Relaxed structures: In0.5Al0.125Ga0.375Sb/AlSb on AlSb(001)

Each layer is strained to the substrate's lattice, and an alloy is one quasirandom cell.

Bulk In0.5Al0.125Ga0.375Sb, strained in its (001) plane (2 Al, 6 Ga, 8 In and 16 Sb atoms), relaxed in r2SCAN+rVV10:
32
Lattice="8.7186 0 0 0 8.7186 0 0 0 12.96" pbc="T T T"
Al 4.401 4.399 0.75
In 8.683 4.394 0.765
In 4.398 8.68 0.756
In 8.675 8.674 0.761
Sb 2.279 4.363 2.316
Sb 2.178 0.005 2.429
Sb 6.444 4.46 2.438
Sb 6.535 8.607 2.55
In 2.217 2.224 4.101
In 6.507 2.211 4.099
In 2.208 6.503 4.099
Ga 6.503 6.493 4.112
Sb 8.62 6.442 5.674
Sb 0.001 2.29 5.781
Sb 4.454 6.529 5.773
Sb 4.363 2.19 5.883
Ga 4.389 4.393 7.343
Ga 8.682 4.401 7.341
Al 4.396 8.687 7.346
In 8.687 8.692 7.336
Sb 2.177 4.451 8.809
Sb 6.534 4.367 8.91
Sb 2.271 8.616 8.914
Sb 6.452 0.005 9.016
In 2.206 2.206 10.486
Ga 6.508 2.217 10.479
Ga 2.209 6.499 10.468
Ga 6.517 6.513 10.474
Sb 0.004 6.53 11.935
Sb 8.611 2.179 12.047
Sb 4.363 6.447 12.025
Sb 4.465 2.27 12.141

A superlattice of the two layers (27 Al, 7 Ga, 14 In and 48 Sb atoms), relaxed in r2SCAN:
96
Lattice="8.7186 0 0 0 8.7186 0 0 0 37.9349" pbc="T T T"
Al 4.383 4.379 0.784
In 8.694 4.373 0.836
In 4.382 8.704 0.835
In 8.689 8.701 0.838
Sb 2.287 4.363 2.378
Sb 2.177 0.008 2.511
Sb 6.43 4.437 2.468
Sb 6.534 8.628 2.598
Ga 6.5 6.488 4.129
In 2.221 2.232 4.161
In 6.504 2.216 4.158
In 2.211 6.498 4.154
Sb 8.611 6.439 5.704
Sb 0.002 2.292 5.827
Sb 4.463 6.53 5.806
Sb 4.364 2.189 5.933
Ga 4.39 4.399 7.374
Ga 8.679 4.406 7.373
Al 4.396 8.683 7.379
In 8.684 8.688 7.367
Sb 2.178 4.453 8.83
Sb 6.532 4.369 8.933
Sb 2.272 8.614 8.94
Sb 6.448 0.005 9.043
In 2.21 2.21 10.506
Ga 6.503 2.221 10.495
Ga 2.214 6.495 10.486
Ga 6.513 6.512 10.491
Sb 0.003 6.527 11.937
Sb 4.365 6.437 12.043
Sb 8.608 2.181 12.053
Sb 4.467 2.282 12.161
Al 4.405 4.402 13.744
In 8.677 4.397 13.724
In 4.399 8.678 13.708
In 8.667 8.67 13.708
Sb 2.262 4.363 15.284
Sb 2.173 0.004 15.356
Sb 6.461 4.475 15.421
Sb 6.534 8.6 15.492
In 2.195 2.205 17.036
In 6.526 2.197 17.035
In 2.19 6.521 17.036
Ga 6.523 6.517 17.09
Sb 0 2.197 18.745
Sb 4.433 6.534 18.701
Sb 8.64 6.519 18.671
Sb 4.361 2.182 18.777
Al 8.704 4.376 20.248
Al 4.373 8.7 20.248
Al 8.704 8.701 20.21
Al 4.373 4.376 20.255
Sb 2.17 8.697 21.75
Sb 2.177 4.378 21.766
Sb 6.541 4.361 21.798
Sb 6.549 8.715 21.781
Al 2.177 2.175 23.276
Al 6.542 2.175 23.314
Al 2.177 6.542 23.314
Al 6.543 6.542 23.32
Sb 0.009 2.178 24.832
Sb 4.35 2.176 24.828
Sb 0.002 6.539 24.848
Sb 4.358 6.541 24.843
Al 0.003 0.003 26.371
Al 4.357 0.003 26.37
Al 0.003 4.355 26.37
Al 4.357 4.355 26.368
Sb 2.18 0 27.902
Sb 6.54 0.001 27.898
Sb 2.179 4.358 27.904
Sb 6.541 4.357 27.9
Al 2.178 2.177 29.432
Al 6.543 2.177 29.433
Al 2.178 6.54 29.433
Al 6.543 6.54 29.433
Sb 0.002 2.172 30.968
Sb 4.359 2.178 30.955
Sb 0.003 6.546 30.973
Sb 4.358 6.54 30.96
Al 0.005 0.003 32.52
Al 4.357 0.003 32.488
Al 0.005 4.356 32.49
Al 4.357 4.356 32.485
Sb 2.198 0.01 34.048
Sb 6.524 0.003 34.031
Sb 2.183 4.349 34.024
Sb 6.538 4.357 34.006
Al 6.526 6.529 35.544
Al 2.198 2.19 35.593
Al 6.525 2.191 35.552
Al 2.197 6.529 35.553
Sb 8.716 6.538 37.028
Sb 8.7 2.178 37.061
Sb 4.384 2.252 37.129
Sb 4.365 6.47 37.093
